Relaxed structures: P-4m2 AlInP2(100) [zincblende (110)] on I4/mmm Cs2HgO2(110)

4 cells of AlInP2(100) on 2 of Cs2HgO2(110), with [010] along [1-1-1]; the film is strained by +3.2% and −4.3% in the plane and +0.4% along its normal. The learned potential PET-MAD placed the film on the substrate, for up to three pairs of terminations. DFT then relaxed up to 6 Å on each side of the interface, with the rest of the substrate held and the rest of the film rigid, and the same atoms of each slab alone.

The interface (20 Al, 24 Cs, 12 Hg, 20 In, 24 O and 40 P atoms), relaxed in r2SCAN+rVV10:
140
Lattice="3.0814 7.2896 0 -9.244 7.2896 0 0 0 50.4" pbc="T T F"
Cs -0.008 2.45 6.722
Cs -3.086 4.85 6.728
Cs -3.089 9.739 6.722
Cs -6.168 12.139 6.728
Hg -6.174 7.295 6.833
Hg -0.011 7.295 6.833
O -6.171 5.328 6.853
O -0.009 5.328 6.853
O -6.179 9.263 6.85
O -0.016 9.263 6.85
Hg -0.005 0.004 9.784
O -0.015 1.971 9.767
O -3.083 5.328 9.777
Hg -3.086 7.294 9.784
O -3.096 9.261 9.767
O -6.164 12.617 9.777
Cs -6.165 4.885 9.87
Cs -0.002 4.885 9.87
Cs -6.168 9.702 9.872
Cs -0.005 9.702 9.872
Cs 0 2.397 12.949
Cs -3.081 4.893 12.949
O -6.163 5.306 12.949
O 0 5.306 12.949
Hg -6.163 7.29 12.949
Hg 0 7.29 12.949
O -6.163 9.273 12.949
O 0 9.273 12.949
Cs -3.081 9.687 12.949
Cs -6.163 12.182 12.949
Hg 0 0 16.03
O 0 1.983 16.03
Cs -6.163 4.893 16.03
Cs 0 4.893 16.03
O -3.081 5.306 16.03
Hg -3.081 7.29 16.03
O -3.081 9.273 16.03
Cs -6.163 9.687 16.03
Cs 0 9.687 16.03
O -6.163 12.596 16.03
O -6.121 5.241 19.021
Hg -6.149 7.211 19.016
O -6.15 9.172 19.043
Cs 0.076 2.43 19.137
Cs -3.084 4.855 19.06
O -0.153 5.357 19.062
Hg -0.011 7.318 19.113
O 0.097 9.284 19.184
Cs -3.109 9.656 19.154
Cs -6.192 12.14 19.19
O -6.776 12.066 21.965
Cs -5.784 5.075 22.099
Cs -0.433 5.366 22.331
Cs -6.472 9.352 22.407
Cs -2.462 2.205 22.517
Hg -6.228 13.779 22.728
Hg -2.693 8.062 23.222
O -3.425 6.218 23.324
O -2.021 9.931 23.346
O 0.334 1.039 23.375
P 0.598 7.251 25.209
P -0.936 3.624 25.28
P -6.533 5.47 25.253
P -4.818 9.005 25.324
In -0.267 1.219 25.424
In -4.272 6.536 25.389
In -2.724 10.386 25.407
In 1.099 4.912 25.835
P -1.01 9.912 27.236
Al -2.077 3.942 27.315
P -2.567 6.234 27.258
Al -0.573 7.603 27.256
P -7.943 8.075 27.344
Al -5.906 9.352 27.349
P -6.336 11.675 27.413
Al -4.37 13.075 27.367
In -0.208 1.151 29.346
In -4.011 6.623 29.318
P 0.629 7.214 29.313
In -2.469 10.261 29.308
P -0.892 3.556 29.353
In 1.327 4.808 29.384
P -6.24 5.379 29.369
P -4.704 9.023 29.375
Al -2.101 3.944 31.353
P -2.55 6.235 31.355
Al -0.56 7.588 31.353
P -7.943 8.058 31.355
Al -5.952 9.411 31.353
P -1.01 9.88 31.355
P -6.402 11.703 31.355
Al -4.412 13.056 31.353
In -0.187 1.167 33.364
P -0.877 3.571 33.361
In 1.354 4.812 33.364
P -6.27 5.393 33.361
In -4.039 6.634 33.364
P 0.664 7.216 33.361
P -4.729 9.038 33.361
In -2.498 10.279 33.364
Al -2.101 3.944 35.37
P -2.55 6.235 35.373
Al -0.56 7.588 35.37
P -7.943 8.058 35.373
Al -5.952 9.411 35.37
P -1.01 9.88 35.373
P -6.402 11.703 35.373
Al -4.412 13.056 35.37
In -0.187 1.167 37.382
P -0.877 3.571 37.379
In 1.354 4.812 37.382
P -6.27 5.393 37.379
In -4.039 6.634 37.382
P 0.664 7.216 37.379
P -4.729 9.038 37.379
In -2.498 10.279 37.382
Al -2.114 3.958 39.359
P -2.574 6.259 39.419
Al -0.573 7.603 39.359
P -7.966 8.081 39.419
Al -5.965 9.425 39.359
P -1.033 9.903 39.419
P -6.425 11.726 39.419
Al -4.425 13.07 39.359
P -0.85 3.572 41.342
P -6.243 5.394 41.342
P 0.69 7.216 41.342
P -4.702 9.039 41.342
In -0.166 1.179 41.514
In 1.375 4.823 41.514
In -4.017 6.646 41.514
In -2.477 10.291 41.514
Al -2.451 4.082 42.969
Al -0.91 7.727 42.969
Al -6.303 9.549 42.969
Al -4.762 13.194 42.969
P -2.643 6.291 43.654
P -8.035 8.113 43.654
P -1.102 9.935 43.654
P -6.495 11.758 43.654

The strained slab of P-4m2 AlInP2(100) [zincblende (110)] alone (20 Al, 20 In and 40 P atoms), relaxed in r2SCAN+rVV10:
80
Lattice="3.0814 7.2896 0 -9.244 7.2896 0 0 0 32" pbc="T T F"
P -1.068 3.625 6.755
P -6.46 5.448 6.755
P 0.473 7.27 6.755
P -4.92 9.093 6.755
In -0.584 1.281 7.331
In 0.956 4.926 7.331
In -4.436 6.748 7.331
In -2.895 10.393 7.331
Al -2.102 3.958 8.857
P -2.566 6.258 8.912
Al -0.561 7.603 8.857
P -7.958 8.081 8.912
Al -5.954 9.425 8.857
P -1.025 9.903 8.912
P -6.418 11.726 8.912
Al -4.413 13.07 8.857
In -0.212 1.165 10.948
P -0.908 3.573 10.916
In 1.329 4.81 10.948
P -6.3 5.395 10.916
In -4.064 6.633 10.948
P 0.633 7.218 10.916
P -4.76 9.04 10.916
In -2.523 10.277 10.948
Al -2.107 3.953 12.935
P -2.557 6.244 12.938
Al -0.566 7.597 12.935
P -7.949 8.067 12.938
Al -5.959 9.42 12.935
P -1.016 9.889 12.938
P -6.409 11.712 12.938
Al -4.418 13.065 12.935
In -0.194 1.176 14.947
P -0.884 3.58 14.944
In 1.347 4.821 14.947
P -6.276 5.402 14.944
In -4.045 6.643 14.947
P 0.657 7.225 14.944
P -4.736 9.047 14.944
In -2.505 10.288 14.947
Al -2.107 3.953 16.953
P -2.557 6.244 16.955
Al -0.566 7.597 16.953
P -7.949 8.067 16.955
Al -5.959 9.42 16.953
P -1.016 9.889 16.955
P -6.409 11.712 16.955
Al -4.418 13.065 16.953
In -0.194 1.176 18.965
P -0.884 3.58 18.961
In 1.347 4.821 18.965
P -6.276 5.402 18.961
In -4.045 6.643 18.965
P 0.657 7.225 18.961
P -4.736 9.047 18.961
In -2.505 10.288 18.965
Al -2.12 3.967 20.942
Al -0.58 7.612 20.942
Al -5.972 9.434 20.942
Al -4.431 13.079 20.942
P -2.58 6.268 21.001
P -7.973 8.09 21.001
P -1.039 9.913 21.001
P -6.432 11.735 21.001
P -0.857 3.581 22.924
P -6.249 5.403 22.924
P 0.684 7.225 22.924
P -4.709 9.048 22.924
In -0.172 1.188 23.096
In 1.369 4.832 23.096
In -4.024 6.655 23.096
In -2.483 10.3 23.096
Al -2.457 4.091 24.552
Al -0.917 7.736 24.552
Al -6.309 9.558 24.552
Al -4.768 13.203 24.552
P -2.65 6.3 25.236
P -8.042 8.122 25.236
P -1.109 9.944 25.236
P -6.501 11.767 25.236

The interface (20 Al, 24 Cs, 12 Hg, 20 In, 24 O and 40 P atoms), relaxed in r2SCAN+rVV10:
140
Lattice="3.0814 7.2896 0 -9.244 7.2896 0 0 0 50.4" pbc="T T F"
Cs -0.008 2.45 6.638
Cs -3.086 4.85 6.645
Cs -3.089 9.739 6.638
Cs -6.168 12.139 6.645
Hg -6.174 7.295 6.749
Hg -0.011 7.295 6.749
O -6.171 5.328 6.77
O -0.009 5.328 6.77
O -6.179 9.263 6.767
O -0.016 9.263 6.767
Hg -0.005 0.004 9.7
O -0.015 1.971 9.684
O -3.083 5.328 9.694
Hg -3.086 7.294 9.7
O -3.096 9.261 9.684
O -6.164 12.617 9.694
Cs -6.165 4.885 9.786
Cs -0.002 4.885 9.786
Cs -6.168 9.702 9.788
Cs -0.005 9.702 9.788
Cs 0 2.397 12.865
Cs -3.081 4.893 12.865
O -6.163 5.306 12.865
O 0 5.306 12.865
Hg -6.163 7.29 12.865
Hg 0 7.29 12.865
O -6.163 9.273 12.865
O 0 9.273 12.865
Cs -3.081 9.687 12.865
Cs -6.163 12.182 12.865
Hg 0 0 15.947
O 0 1.983 15.947
Cs -6.163 4.893 15.947
Cs 0 4.893 15.947
O -3.081 5.306 15.947
Hg -3.081 7.29 15.947
O -3.081 9.273 15.947
Cs -6.163 9.687 15.947
Cs 0 9.687 15.947
O -6.163 12.596 15.947
Cs 0.003 2.428 18.969
Cs -3.115 4.851 19.024
O -6.179 5.331 18.969
O -0.026 5.307 19.038
Hg -6.195 7.294 19.043
Cs -3.084 9.657 19.005
Hg 0.027 7.276 19.08
O -6.241 9.258 19.112
Cs -6.159 12.169 19.117
O 0.109 9.236 19.155
O -3.176 5.297 21.946
O -2.993 9.223 21.929
Hg -3.115 7.263 21.988
Cs -3.096 12.028 21.976
O -6.292 12.439 22.061
Cs -0.08 5.235 22.161
Cs -6.207 9.549 22.342
Cs -0.09 9.785 22.447
Hg -5.906 14.051 23.074
O -8.541 8.482 24.006
P -0.692 3.868 25.323
P -6.018 5.697 25.341
P 0.867 7.485 25.265
P -4.455 9.336 25.354
Al -0.176 1.548 25.467
Al 1.034 5.292 25.969
Al -4.267 7.119 26.02
Al -2.753 10.782 26.061
In -0.465 7.845 27.414
In -1.994 4.194 27.455
In -7.457 6.087 27.462
P -8.18 8.462 27.509
In -5.937 9.655 27.453
P -2.696 6.598 27.641
P -1.143 10.244 27.637
P -6.581 12.075 27.579
P -0.575 3.826 29.546
P -5.989 5.648 29.524
P 0.956 7.478 29.523
P -4.456 9.299 29.527
Al -0.111 1.52 29.552
Al 1.42 5.175 29.586
Al -3.986 6.996 29.599
Al -2.447 10.631 29.601
In -2.052 4.209 31.576
In -7.444 6.032 31.576
P -2.742 6.613 31.573
In -0.511 7.854 31.576
P -8.134 8.436 31.573
In -5.903 9.677 31.576
P -1.201 10.258 31.573
P -6.593 12.081 31.573
Al -0.113 1.519 33.582
P -0.563 3.811 33.584
Al 1.427 5.163 33.582
P -5.956 5.633 33.584
Al -3.965 6.986 33.582
P 0.977 7.455 33.584
P -4.415 9.278 33.584
Al -2.424 10.631 33.582
In -2.052 4.209 35.594
In -7.444 6.032 35.594
P -2.742 6.613 35.59
In -0.511 7.854 35.594
P -8.134 8.436 35.59
In -5.903 9.677 35.594
P -1.201 10.258 35.59
P -6.593 12.081 35.59
Al -0.113 1.519 37.599
P -0.563 3.811 37.602
Al 1.427 5.163 37.599
P -5.956 5.633 37.602
Al -3.965 6.986 37.599
P 0.977 7.455 37.602
P -4.415 9.278 37.602
Al -2.424 10.631 37.599
In -2.076 4.198 39.574
In -7.469 6.02 39.574
P -2.773 6.604 39.623
In -0.536 7.843 39.574
P -8.165 8.427 39.623
In -5.928 9.665 39.574
P -1.232 10.249 39.623
P -6.625 12.072 39.623
P -0.584 3.833 41.617
P -5.976 5.656 41.617
P 0.957 7.478 41.617
P -4.436 9.301 41.617
Al -0.129 1.541 41.668
Al 1.411 5.186 41.668
Al -3.981 7.008 41.668
Al -2.44 10.653 41.668
In -2.469 4.321 43.18
In -0.928 7.966 43.18
In -6.321 9.788 43.18
In -4.78 13.433 43.18
P -2.943 6.664 43.772
P -8.336 8.486 43.772
P -1.403 10.309 43.772
P -6.795 12.131 43.772

The strained slab of P-4m2 AlInP2(100) [zincblende (110)] alone (20 Al, 20 In and 40 P atoms), relaxed in r2SCAN+rVV10:
80
Lattice="3.0814 7.2896 0 -9.244 7.2896 0 0 0 32" pbc="T T F"
P -0.678 3.87 6.739
P -6.07 5.691 6.74
P 0.863 7.514 6.74
P -4.53 9.337 6.739
Al -0.484 1.66 7.437
Al 1.056 5.304 7.437
Al -4.336 7.127 7.437
Al -2.795 10.771 7.437
In -2.039 4.219 8.888
In -7.431 6.041 8.889
In -0.499 7.863 8.889
In -5.891 9.686 8.888
P -2.73 6.615 9.061
P -8.122 8.437 9.061
P -1.189 10.26 9.061
P -6.581 12.082 9.061
P -0.605 3.833 10.991
P -5.997 5.656 10.991
P 0.936 7.478 10.991
P -4.457 9.301 10.991
Al -0.139 1.529 11.053
Al 1.402 5.173 11.053
Al -3.99 6.996 11.053
Al -2.45 10.641 11.053
In -2.062 4.208 13.038
In -7.455 6.031 13.038
P -2.753 6.612 13.035
In -0.522 7.853 13.038
P -8.145 8.435 13.035
In -5.914 9.675 13.038
P -1.212 10.257 13.035
P -6.604 12.079 13.035
Al -0.124 1.518 15.044
P -0.574 3.809 15.047
Al 1.416 5.162 15.044
P -5.967 5.632 15.047
Al -3.976 6.985 15.044
P 0.966 7.454 15.047
P -4.426 9.277 15.047
Al -2.435 10.63 15.044
In -2.062 4.208 17.056
In -7.455 6.031 17.056
P -2.753 6.612 17.053
In -0.522 7.853 17.056
P -8.145 8.435 17.053
In -5.914 9.675 17.056
P -1.212 10.257 17.053
P -6.604 12.079 17.053
Al -0.124 1.518 19.062
P -0.574 3.809 19.064
Al 1.416 5.162 19.062
P -5.967 5.632 19.064
Al -3.976 6.985 19.062
P 0.966 7.454 19.064
P -4.426 9.277 19.064
Al -2.435 10.63 19.062
In -2.087 4.197 21.037
In -7.48 6.019 21.037
In -0.547 7.842 21.037
In -5.939 9.664 21.037
P -2.784 6.603 21.085
P -8.176 8.426 21.085
P -1.243 10.248 21.085
P -6.635 12.07 21.085
Al -0.14 1.54 23.131
P -0.595 3.832 23.08
Al 1.4 5.185 23.131
P -5.987 5.655 23.08
Al -3.992 7.007 23.131
P 0.946 7.477 23.08
P -4.447 9.3 23.08
Al -2.451 10.652 23.131
In -2.48 4.32 24.643
In -0.939 7.965 24.643
In -6.332 9.787 24.643
In -4.791 13.432 24.643
P -2.954 6.663 25.234
P -8.347 8.485 25.234
P -1.413 10.307 25.234
P -6.806 12.13 25.234
